Relaxed structures from a DFT study of CH3CH2CHC adsorbed on Ru(10-15)

They can include metastable forms and reference structures, such as a clean host or a free molecule. Learned potentials proposed many of the starting structures, and made any amorphous part.

A slab (C4H6Ru80), relaxed in rev-vdW-DF2 with the first 40 atoms held:
90
Lattice="12.5651 0 0 -1.1695 10.7792 0 0 0 25" pbc="T T F"
Ru 6.883 0.747 6
Ru 6.591 3.442 6
Ru 6.299 6.136 6
Ru 6.006 8.831 6
Ru 0.308 0.034 6.134
Ru 0.016 2.728 6.134
Ru -0.276 5.423 6.134
Ru -0.569 8.118 6.134
Ru 4.544 1.856 6.803
Ru 4.252 4.551 6.803
Ru 3.96 7.246 6.803
Ru 3.667 9.941 6.803
Ru 10.535 1.143 6.937
Ru 10.242 3.838 6.937
Ru 9.95 6.533 6.937
Ru 9.657 9.227 6.937
Ru 2.498 0.271 7.607
Ru 2.205 2.966 7.607
Ru 1.913 5.661 7.607
Ru 1.621 8.355 7.607
Ru 8.196 2.252 7.741
Ru 7.903 4.947 7.741
Ru 7.611 7.642 7.741
Ru 7.318 10.337 7.741
Ru 0.159 1.381 8.411
Ru -0.134 4.075 8.411
Ru -0.426 6.77 8.411
Ru -0.718 9.465 8.411
Ru 6.149 0.667 8.544
Ru 5.857 3.362 8.544
Ru 5.564 6.057 8.544
Ru 5.272 8.752 8.544
Ru 10.385 2.49 9.214
Ru 10.092 5.185 9.214
Ru 9.8 7.88 9.214
Ru 9.508 10.574 9.214
Ru 3.81 1.777 9.348
Ru 3.518 4.471 9.348
Ru 3.225 7.166 9.348
Ru 2.933 9.861 9.348
Ru 8.336 0.909 10.01
Ru 8.053 3.603 10.006
Ru 7.757 6.296 10.014
Ru 7.449 8.988 9.993
Ru 1.766 0.197 10.115
Ru 1.474 2.888 10.116
Ru 1.186 5.584 10.116
Ru 0.89 8.277 10.117
Ru 5.996 2.023 10.797
Ru 5.701 4.7 10.799
Ru 5.424 7.414 10.805
Ru 5.131 10.092 10.803
Ru 11.675 3.986 10.938
Ru 11.387 6.695 10.947
Ru 11.105 9.381 10.943
Ru 11.976 1.283 10.953
Ru 3.93 0.424 11.648
Ru 3.634 3.124 11.643
Ru 3.351 5.811 11.644
Ru 3.05 8.507 11.643
Ru 9.627 2.41 11.732
Ru 9.331 5.108 11.739
Ru 9.077 7.752 11.745
Ru 8.765 10.551 11.723
Ru 1.601 1.554 12.333
Ru 1.276 4.228 12.325
Ru 0.993 6.92 12.335
Ru 0.709 9.63 12.324
Ru 7.525 0.851 12.476
Ru 7.265 3.518 12.472
Ru 6.947 6.173 12.478
Ru 6.677 8.909 12.603
Ru 11.898 2.656 13.089
Ru 11.595 5.33 13.09
Ru 11.363 8.048 13.133
Ru 11.017 10.675 13.128
Ru 5.309 1.943 13.233
Ru 5.022 4.633 13.237
Ru 4.735 7.332 13.234
C 8.618 9.129 13.185
Ru 4.44 10.026 13.233
C 9.608 9.387 14.23
H 10.128 8.362 14.535
H 8.82 0.567 14.915
H 10.413 1.31 15.148
C 9.717 0.554 15.557
C 9.189 9.95 15.598
H 8.479 9.233 16.054
H 10.079 9.968 16.248
H 9.417 0.87 16.567

A slab (C4H6Ru80), relaxed in rev-vdW-DF2 with the first 40 atoms held:
90
Lattice="12.5651 0 0 -1.1695 10.7792 0 0 0 25" pbc="T T F"
Ru 6.883 0.747 6
Ru 6.591 3.442 6
Ru 6.299 6.136 6
Ru 6.006 8.831 6
Ru 0.308 0.034 6.134
Ru 0.016 2.728 6.134
Ru -0.276 5.423 6.134
Ru -0.569 8.118 6.134
Ru 4.544 1.856 6.803
Ru 4.252 4.551 6.803
Ru 3.96 7.246 6.803
Ru 3.667 9.941 6.803
Ru 10.535 1.143 6.937
Ru 10.242 3.838 6.937
Ru 9.95 6.533 6.937
Ru 9.657 9.227 6.937
Ru 2.498 0.271 7.607
Ru 2.205 2.966 7.607
Ru 1.913 5.661 7.607
Ru 1.621 8.355 7.607
Ru 8.196 2.252 7.741
Ru 7.903 4.947 7.741
Ru 7.611 7.642 7.741
Ru 7.318 10.337 7.741
Ru 0.159 1.381 8.411
Ru -0.134 4.075 8.411
Ru -0.426 6.77 8.411
Ru -0.718 9.465 8.411
Ru 6.149 0.667 8.544
Ru 5.857 3.362 8.544
Ru 5.564 6.057 8.544
Ru 5.272 8.752 8.544
Ru 10.385 2.49 9.214
Ru 10.092 5.185 9.214
Ru 9.8 7.88 9.214
Ru 9.508 10.574 9.214
Ru 3.81 1.777 9.348
Ru 3.518 4.471 9.348
Ru 3.225 7.166 9.348
Ru 2.933 9.861 9.348
Ru 8.336 0.909 10.012
Ru 8.054 3.603 10.007
Ru 7.756 6.295 10.012
Ru 7.449 8.987 9.992
Ru 1.766 0.198 10.115
Ru 1.475 2.888 10.114
Ru 1.185 5.585 10.116
Ru 0.89 8.278 10.117
Ru 5.996 2.023 10.796
Ru 5.701 4.7 10.8
Ru 5.424 7.413 10.804
Ru 5.13 10.093 10.802
Ru 11.675 3.987 10.939
Ru 11.386 6.697 10.949
Ru 11.107 9.381 10.945
Ru 11.976 1.286 10.951
Ru 3.929 0.424 11.649
Ru 3.635 3.126 11.643
Ru 3.351 5.812 11.644
Ru 3.05 8.508 11.643
Ru 9.626 2.407 11.739
Ru 9.331 5.108 11.739
Ru 9.076 7.747 11.743
Ru 8.762 10.551 11.722
Ru 1.601 1.559 12.331
Ru 1.279 4.229 12.324
Ru 0.99 6.923 12.336
Ru 0.711 9.627 12.323
Ru 7.526 0.85 12.475
Ru 7.265 3.516 12.473
Ru 6.947 6.172 12.478
Ru 6.673 8.909 12.601
Ru 11.9 2.663 13.086
Ru 11.599 5.329 13.091
Ru 11.358 8.047 13.135
Ru 11.017 10.681 13.126
Ru 5.309 1.943 13.232
Ru 5.022 4.633 13.237
Ru 4.734 7.331 13.234
C 8.614 9.112 13.176
Ru 4.442 10.026 13.234
C 9.583 9.417 14.221
H 10.12 8.437 14.591
H 9.634 0.174 15.195
C 9.14 10.136 15.498
H 12.068 0.635 15.707
H 8.541 9.441 16.115
C 10.319 10.681 16.301
H 11.012 9.879 16.597
H 11.147 0.415 17.212

A slab (C4H6Ru80), relaxed in rev-vdW-DF2 with the first 40 atoms held:
90
Lattice="12.5651 0 0 -1.1695 10.7792 0 0 0 25" pbc="T T F"
Ru 6.883 0.747 6
Ru 6.591 3.442 6
Ru 6.299 6.136 6
Ru 6.006 8.831 6
Ru 0.308 0.034 6.134
Ru 0.016 2.728 6.134
Ru -0.276 5.423 6.134
Ru -0.569 8.118 6.134
Ru 4.544 1.856 6.803
Ru 4.252 4.551 6.803
Ru 3.96 7.246 6.803
Ru 3.667 9.941 6.803
Ru 10.535 1.143 6.937
Ru 10.242 3.838 6.937
Ru 9.95 6.533 6.937
Ru 9.657 9.227 6.937
Ru 2.498 0.271 7.607
Ru 2.205 2.966 7.607
Ru 1.913 5.661 7.607
Ru 1.621 8.355 7.607
Ru 8.196 2.252 7.741
Ru 7.903 4.947 7.741
Ru 7.611 7.642 7.741
Ru 7.318 10.337 7.741
Ru 0.159 1.381 8.411
Ru -0.134 4.075 8.411
Ru -0.426 6.77 8.411
Ru -0.718 9.465 8.411
Ru 6.149 0.667 8.544
Ru 5.857 3.362 8.544
Ru 5.564 6.057 8.544
Ru 5.272 8.752 8.544
Ru 10.385 2.49 9.214
Ru 10.092 5.185 9.214
Ru 9.8 7.88 9.214
Ru 9.508 10.574 9.214
Ru 3.81 1.777 9.348
Ru 3.518 4.471 9.348
Ru 3.225 7.166 9.348
Ru 2.933 9.861 9.348
Ru 8.344 0.905 10.005
Ru 8.045 3.602 10.003
Ru 7.766 6.294 10.014
Ru 7.471 8.989 10.009
Ru 1.766 0.19 10.114
Ru 1.474 2.888 10.118
Ru 1.186 5.585 10.117
Ru 0.886 8.282 10.111
Ru 6.001 2.015 10.799
Ru 5.708 4.71 10.797
Ru 5.417 7.405 10.797
Ru 5.125 10.1 10.8
Ru 11.971 1.31 10.949
Ru 11.697 3.988 10.915
Ru 11.39 6.691 10.943
Ru 11.088 9.38 10.948
Ru 3.927 0.419 11.641
Ru 3.625 3.12 11.646
Ru 3.338 5.814 11.648
Ru 3.05 8.513 11.641
Ru 9.643 2.423 11.746
Ru 9.042 7.802 11.741
Ru 8.751 10.496 11.726
Ru 9.318 5.084 11.814
Ru 1.599 1.52 12.331
Ru 1.288 4.234 12.332
Ru 1.033 6.953 12.315
Ru 0.687 9.621 12.332
Ru 7.535 0.81 12.478
Ru 7.226 3.518 12.483
Ru 6.953 6.215 12.475
Ru 6.674 8.905 12.473
Ru 11.922 2.67 13.126
Ru 11.561 5.35 13.076
Ru 11.327 8.028 13.089
Ru 11.011 10.734 13.103
Ru 5.301 1.935 13.227
Ru 5.011 4.638 13.23
Ru 4.73 7.331 13.232
Ru 4.44 10.022 13.232
C 10.09 3.802 13.375
H 8.878 1.625 14.498
C 10.357 3.174 14.629
H 10.954 0.394 15.041
C 9.562 2.05 15.261
H 10.88 3.788 15.387
C 10.418 0.939 15.857
H 8.919 2.483 16.051
H 9.804 0.194 16.384
H 11.183 1.326 16.546

A slab (C4H6Ru80), relaxed in rev-vdW-DF2 with the first 40 atoms held:
90
Lattice="12.5651 0 0 -1.1695 10.7792 0 0 0 25" pbc="T T F"
Ru 6.883 0.747 6
Ru 6.591 3.442 6
Ru 6.299 6.136 6
Ru 6.006 8.831 6
Ru 0.308 0.034 6.134
Ru 0.016 2.728 6.134
Ru -0.276 5.423 6.134
Ru -0.569 8.118 6.134
Ru 4.544 1.856 6.803
Ru 4.252 4.551 6.803
Ru 3.96 7.246 6.803
Ru 3.667 9.941 6.803
Ru 10.535 1.143 6.937
Ru 10.242 3.838 6.937
Ru 9.95 6.533 6.937
Ru 9.657 9.227 6.937
Ru 2.498 0.271 7.607
Ru 2.205 2.966 7.607
Ru 1.913 5.661 7.607
Ru 1.621 8.355 7.607
Ru 8.196 2.252 7.741
Ru 7.903 4.947 7.741
Ru 7.611 7.642 7.741
Ru 7.318 10.337 7.741
Ru 0.159 1.381 8.411
Ru -0.134 4.075 8.411
Ru -0.426 6.77 8.411
Ru -0.718 9.465 8.411
Ru 6.149 0.667 8.544
Ru 5.857 3.362 8.544
Ru 5.564 6.057 8.544
Ru 5.272 8.752 8.544
Ru 10.385 2.49 9.214
Ru 10.092 5.185 9.214
Ru 9.8 7.88 9.214
Ru 9.508 10.574 9.214
Ru 3.81 1.777 9.348
Ru 3.518 4.471 9.348
Ru 3.225 7.166 9.348
Ru 2.933 9.861 9.348
Ru 8.35 0.91 10.009
Ru 8.046 3.602 9.992
Ru 7.762 6.295 10.011
Ru 7.472 8.99 10.008
Ru 1.772 0.182 10.111
Ru 1.472 2.889 10.12
Ru 1.177 5.572 10.129
Ru 0.892 8.28 10.112
Ru 6.005 2.014 10.796
Ru 5.705 4.71 10.797
Ru 5.417 7.408 10.795
Ru 5.131 10.1 10.791
Ru 11.976 1.294 10.921
Ru 11.678 3.983 10.926
Ru 11.382 6.704 10.923
Ru 11.088 9.39 10.942
Ru 3.924 0.426 11.649
Ru 3.627 3.122 11.646
Ru 3.333 5.81 11.649
Ru 3.047 8.508 11.647
Ru 9.326 5.102 11.744
Ru 9.048 7.795 11.74
Ru 8.755 10.496 11.74
Ru 9.627 2.407 11.752
Ru 1.61 1.493 12.31
Ru 1.002 6.963 12.312
Ru 0.703 9.623 12.319
Ru 1.348 4.239 12.398
Ru 7.551 0.823 12.469
Ru 7.259 3.513 12.47
Ru 6.958 6.212 12.473
Ru 6.673 8.904 12.47
Ru 11.842 2.578 13.145
Ru 11.468 5.405 13.107
Ru 11.31 8.062 13.096
Ru 11.018 10.767 13.088
Ru 5.323 1.939 13.231
Ru 5.019 4.633 13.232
Ru 4.737 7.332 13.232
Ru 4.442 10.025 13.225
C 0.219 4.101 14.05
H 1.556 6.306 14.925
C -0.149 5.008 15.076
H -0.4 7.84 15.246
C 0.774 6.051 15.667
H 11.617 4.679 15.762
C 0.043 7.309 16.124
H 1.304 5.608 16.532
H 0.723 8.025 16.607
H 11.782 7.079 16.813

A slab (C4H6Ru80), relaxed in rev-vdW-DF2 with the first 40 atoms held:
90
Lattice="12.5651 0 0 -1.1695 10.7792 0 0 0 25" pbc="T T F"
Ru 6.883 0.747 6
Ru 6.591 3.442 6
Ru 6.299 6.136 6
Ru 6.006 8.831 6
Ru 0.308 0.034 6.134
Ru 0.016 2.728 6.134
Ru -0.276 5.423 6.134
Ru -0.569 8.118 6.134
Ru 4.544 1.856 6.803
Ru 4.252 4.551 6.803
Ru 3.96 7.246 6.803
Ru 3.667 9.941 6.803
Ru 10.535 1.143 6.937
Ru 10.242 3.838 6.937
Ru 9.95 6.533 6.937
Ru 9.657 9.227 6.937
Ru 2.498 0.271 7.607
Ru 2.205 2.966 7.607
Ru 1.913 5.661 7.607
Ru 1.621 8.355 7.607
Ru 8.196 2.252 7.741
Ru 7.903 4.947 7.741
Ru 7.611 7.642 7.741
Ru 7.318 10.337 7.741
Ru 0.159 1.381 8.411
Ru -0.134 4.075 8.411
Ru -0.426 6.77 8.411
Ru -0.718 9.465 8.411
Ru 6.149 0.667 8.544
Ru 5.857 3.362 8.544
Ru 5.564 6.057 8.544
Ru 5.272 8.752 8.544
Ru 10.385 2.49 9.214
Ru 10.092 5.185 9.214
Ru 9.8 7.88 9.214
Ru 9.508 10.574 9.214
Ru 3.81 1.777 9.348
Ru 3.518 4.471 9.348
Ru 3.225 7.166 9.348
Ru 2.933 9.861 9.348
Ru 8.349 0.906 10.01
Ru 8.057 3.603 10.013
Ru 7.752 6.293 10.004
Ru 7.466 8.992 10.005
Ru 1.764 0.191 10.112
Ru 1.474 2.88 10.11
Ru 1.183 5.578 10.117
Ru 0.891 8.274 10.119
Ru 6 2.015 10.799
Ru 5.709 4.708 10.797
Ru 5.415 7.408 10.801
Ru 5.126 10.1 10.796
Ru 11.962 1.302 10.944
Ru 11.683 3.991 10.942
Ru 11.401 6.7 10.916
Ru 11.096 9.371 10.948
Ru 3.931 0.432 11.636
Ru 3.63 3.115 11.645
Ru 3.332 5.822 11.643
Ru 9.627 2.405 11.741
Ru 9.058 7.788 11.747
Ru 3.044 8.509 11.651
Ru 8.755 10.487 11.733
Ru 9.316 5.116 11.809
Ru 1.568 1.53 12.329
Ru 1.329 4.206 12.316
Ru 0.993 6.923 12.334
Ru 0.719 9.634 12.329
Ru 7.551 0.822 12.474
Ru 7.244 3.508 12.475
Ru 6.936 6.202 12.484
Ru 6.659 8.913 12.476
Ru 11.907 2.665 13.088
Ru 11.565 5.338 13.075
Ru 11.328 8.035 13.14
Ru 11.021 10.744 13.095
Ru 5.317 1.941 13.234
Ru 5.01 4.629 13.228
Ru 4.716 7.335 13.232
Ru 4.437 10.026 13.229
C 9.784 6.526 13.362
H 8.342 8.604 14.544
C 9.927 7.156 14.633
C 8.89 8.025 15.312
H 10.564 6.63 15.371
H 7.369 6.474 15.478
H 9.395 8.759 15.964
C 7.909 7.18 16.132
H 7.164 7.82 16.628
H 8.431 6.594 16.904
